Relaxed structures: Fm-3m Ag(110) on Pbam Ru5Si3(110)

4 cells of Ag(110) on 1 of Ru5Si3(110), with [001] along [001]; the film is strained by −1.6% and −4.0% in the plane and +3.0% along its normal. The learned potential PET-MAD placed the film on the substrate, for up to three pairs of terminations. DFT then relaxed up to 6 Å on each side of the interface, with the rest of the substrate held and the rest of the film rigid, and the same atoms of each slab alone.

The interface (Ag32Ru30Si18), relaxed in r2SCAN+rVV10:
80
Lattice="4.0162 0 0 0 11.0867 0 0 0 38.4" pbc="T T F"
Ru 2.009 10.959 6.921
Si 2.006 2.305 7.16
Ru 0.003 9.299 7.656
Ru 2.007 7.506 7.823
Si 4.015 6.077 7.885
Si 0.002 0.585 8.077
Ru 2.006 4.735 8.198
Ru 4.015 2.962 8.257
Si 2.009 9.637 9.037
Ru 2.009 1.158 9.349
Ru 4.015 7.691 9.69
Ru 4.013 4.919 10.199
Si 2.006 6.404 10.191
Ru 4.015 10.44 10.229
Si 2.006 3.471 10.283
Ru 4.015 2.146 10.774
Ru 2.007 8.677 11.261
Si 2.008 0.127 11.563
Ru 0 6.901 12.2
Ru 2.008 5.054 12.261
Si 0 3.703 12.52
Si 0 9.246 12.52
Ru 0 0.505 12.841
Ru 2.008 2.352 12.779
Si 2.008 7.157 13.597
Ru 2.008 9.78 13.788
Ru 0 5.271 14.294
Si 2.008 0.984 14.78
Ru 0 2.485 14.849
Si 2.008 3.96 14.787
Ru 0 8.024 14.822
Ru 0 10.769 15.338
Ru 2.008 6.236 15.844
Si 2.008 8.77 16.033
Ru 0 4.444 16.85
Ru 2.008 2.646 16.906
Si 0 6.784 17.047
Si 0 1.299 17.13
Ru 2.008 10.986 17.233
Ru 0 9.122 17.428
Si 2.008 4.686 18.282
Ru 2.008 7.267 18.404
Si 2.008 1.497 19.022
Ru 0 2.833 19.036
Si 2.008 9.522 19.067
Ru 0 0.012 19.34
Ru 0 5.689 19.332
Ru 0 8.277 19.93
Ag 2.008 4.029 20.866
Ag 2.008 6.801 21.152
Ag 2.009 1.294 21.393
Ag 2.009 9.65 21.494
Ag 0 5.426 22.444
Ag 0.001 2.73 22.568
Ag 0.001 8.18 22.751
Ag 0.001 11.019 22.788
Ag 2.009 4.077 24.06
Ag 2.009 1.323 24.237
Ag 2.009 6.809 24.156
Ag 2.009 9.605 24.297
Ag 0.001 2.709 25.629
Ag 0.001 5.442 25.596
Ag 0.001 8.2 25.677
Ag 0.001 11.008 25.706
Ag 2.009 1.296 27.158
Ag 2.009 4.068 27.158
Ag 2.009 6.84 27.158
Ag 2.009 9.611 27.158
Ag 4.015 2.686 28.632
Ag 4.015 5.457 28.632
Ag 4.015 8.229 28.632
Ag 4.015 11.001 28.632
Ag 2.006 1.295 30.156
Ag 2.006 4.067 30.156
Ag 2.006 6.839 30.156
Ag 2.006 9.611 30.156
Ag 4.011 2.681 31.553
Ag 4.011 5.453 31.553
Ag 4.011 8.225 31.553
Ag 4.011 10.996 31.553

The strained slab of Fm-3m Ag(110) alone (Ag32), relaxed in r2SCAN+rVV10:
32
Lattice="4.0162 0 0 0 11.0867 0 0 0 24" pbc="T T F"
Ag 2.004 1.304 6.865
Ag 2.006 4.078 6.856
Ag 2.003 6.849 6.857
Ag 2.003 9.62 6.86
Ag 4.015 2.692 8.254
Ag 4.014 5.462 8.258
Ag 4.013 8.234 8.256
Ag 4.014 11.005 8.263
Ag 2.008 1.305 9.788
Ag 2.008 4.075 9.785
Ag 2.008 6.848 9.784
Ag 2.007 9.619 9.788
Ag 0.001 2.692 11.26
Ag 0.001 5.462 11.259
Ag 0 8.233 11.258
Ag 0 11.005 11.26
Ag 2.009 1.305 12.749
Ag 2.009 4.076 12.749
Ag 2.009 6.848 12.749
Ag 2.009 9.62 12.749
Ag 4.015 2.694 14.223
Ag 4.015 5.466 14.223
Ag 4.015 8.237 14.223
Ag 4.015 11.009 14.223
Ag 2.006 1.304 15.747
Ag 2.006 4.075 15.747
Ag 2.006 6.847 15.747
Ag 2.006 9.619 15.747
Ag 4.011 2.689 17.144
Ag 4.011 5.461 17.144
Ag 4.011 8.233 17.144
Ag 4.011 11.005 17.144

The interface (Ag32Ru30Si18), relaxed in r2SCAN+rVV10:
80
Lattice="4.0162 0 0 0 11.0867 0 0 0 38.4" pbc="T T F"
Si 2.006 0.942 6.858
Ru 2.006 3.386 7.084
Ru 0.002 10.234 7.3
Si 2.01 8.884 7.87
Ru 4.012 1.769 8.017
Si 2.01 5.835 8.021
Ru 0.002 7.369 7.962
Ru 0.002 4.483 8.348
Ru 2.007 11.061 8.988
Si 2.008 2.6 9.25
Ru 0 9.359 9.831
Ru 2.008 7.559 9.922
Si 4.016 6.158 10.146
Si 0 0.607 10.226
Ru 2.008 4.856 10.431
Ru 4.015 2.979 10.498
Si 2.008 9.637 11.259
Ru 2.008 1.164 11.456
Ru 0 7.739 11.93
Si 2.008 3.44 12.432
Ru 0 4.937 12.462
Si 2.008 6.434 12.492
Ru 0 10.481 12.462
Ru 0 2.135 12.994
Ru 2.008 8.713 13.5
Si 2.008 0.249 13.691
Ru 0 6.901 14.448
Ru 2.008 5.054 14.509
Si 0 3.732 14.74
Si 0 9.228 14.772
Ru 2.008 2.351 14.976
Ru 0 0.483 15.079
Si 2.009 7.089 15.904
Ru 2.009 9.735 16.048
Ru 0.001 5.281 16.577
Si 2.009 0.96 16.918
Si 2.009 4.047 16.937
Ru 0.001 2.472 16.976
Ru 0.001 8.016 17.078
Ru 0.001 10.741 17.576
Ru 2.009 6.297 18.246
Si 2.01 8.818 18.284
Ru 2.009 2.716 18.906
Ru 0.002 4.264 19.037
Si 0.001 1.388 19.298
Si 0.001 6.687 19.343
Ru 2.009 11.039 19.269
Ru 0.002 9.056 19.74
Ag 2.011 4.492 21.001
Ag 2.011 7.294 21.045
Ag 2.013 1.667 21.443
Ag 2.012 9.973 21.629
Ag 0.003 5.84 22.498
Ag 0.005 3.137 22.652
Ag 0.004 8.543 22.754
Ag 0.005 0.304 22.862
Ag 2.013 4.477 24.118
Ag 2.013 7.195 24.159
Ag 2.013 1.711 24.276
Ag 2.013 9.977 24.375
Ag 0.005 5.832 25.648
Ag 0.005 3.097 25.679
Ag 0.005 8.576 25.72
Ag 0.005 0.315 25.757
Ag 2.013 1.685 27.2
Ag 2.013 4.457 27.2
Ag 2.013 7.229 27.2
Ag 2.013 10 27.2
Ag 0.003 0.303 28.674
Ag 0.003 3.075 28.674
Ag 0.003 5.846 28.674
Ag 0.003 8.618 28.674
Ag 2.01 1.685 30.198
Ag 2.01 4.456 30.198
Ag 2.01 7.228 30.198
Ag 2.01 10 30.198
Ag 4.016 0.299 31.595
Ag 4.016 3.07 31.595
Ag 4.016 5.842 31.595
Ag 4.016 8.614 31.595

The interface (Ag32Ru30Si18), relaxed in r2SCAN+rVV10:
80
Lattice="4.0162 0 0 0 11.0867 0 0 0 38.4" pbc="T T F"
Ru 0.009 9.553 6.953
Si 0 6.018 7.138
Ru 2.009 7.344 7.052
Si 0.001 0.773 7.248
Ru 4.014 3.158 7.518
Ru 2.006 4.574 7.52
Ru 2.01 0.919 8.307
Si 2.014 9.456 8.26
Ru 0 7.723 8.909
Si 2.007 6.407 9.393
Si 2.009 3.324 9.547
Ru 4.015 4.934 9.495
Ru 0.002 10.402 9.545
Ru 0.001 2.098 9.919
Ru 2.008 8.63 10.512
Si 2.01 0.221 10.657
Ru 4.016 6.906 11.424
Ru 2.008 5.072 11.473
Si 0 3.682 11.738
Si 0.001 9.248 11.765
Ru 0 0.505 12.045
Ru 2.008 2.352 11.984
Si 2.008 7.157 12.802
Ru 2.008 9.78 12.993
Ru 0 5.271 13.498
Si 2.008 0.972 14.001
Ru 0 2.469 14.031
Ru 0 8.012 14.031
Si 2.008 3.966 14.061
Ru 0 10.763 14.554
Ru 2.008 6.235 15.06
Si 2.008 8.848 15.23
Ru 0 4.426 16.041
Ru 2.008 2.581 16.099
Si 0 1.268 16.316
Si 0 6.793 16.279
Ru 2.008 10.963 16.542
Ru 0 9.144 16.643
Si 2.007 4.742 17.339
Ru 2.008 7.375 17.563
Ru 0 2.807 18.169
Ru 0 0.025 18.54
Si 2.008 1.521 18.571
Ru 4.015 5.605 18.559
Si 2.009 9.639 18.553
Ru 0.001 8.285 19.107
Ru 2.007 3.889 19.58
Si 2.007 6.362 19.717
Ag 4.012 1.784 20.851
Ag 4.011 10.073 21.155
Ag 4.014 4.521 21.311
Ag 4.011 7.21 21.467
Ag 2.003 0.373 22.502
Ag 2.005 3.079 22.531
Ag 2.003 8.672 22.674
Ag 2.004 5.845 22.801
Ag 4.012 1.71 24.017
Ag 4.011 10.054 24.095
Ag 4.012 4.452 24.189
Ag 4.012 7.267 24.257
Ag 2.003 0.335 25.567
Ag 2.004 3.07 25.586
Ag 2.003 8.667 25.636
Ag 2.004 5.855 25.677
Ag 4.012 1.709 27.112
Ag 4.012 4.481 27.112
Ag 4.012 7.252 27.112
Ag 4.012 10.024 27.112
Ag 2.002 0.327 28.586
Ag 2.002 3.099 28.586
Ag 2.002 5.87 28.586
Ag 2.002 8.642 28.586
Ag 4.008 1.708 30.11
Ag 4.008 4.48 30.11
Ag 4.008 7.252 30.11
Ag 4.008 10.023 30.11
Ag 1.998 0.322 31.507
Ag 1.998 3.094 31.507
Ag 1.998 5.866 31.507
Ag 1.998 8.637 31.507
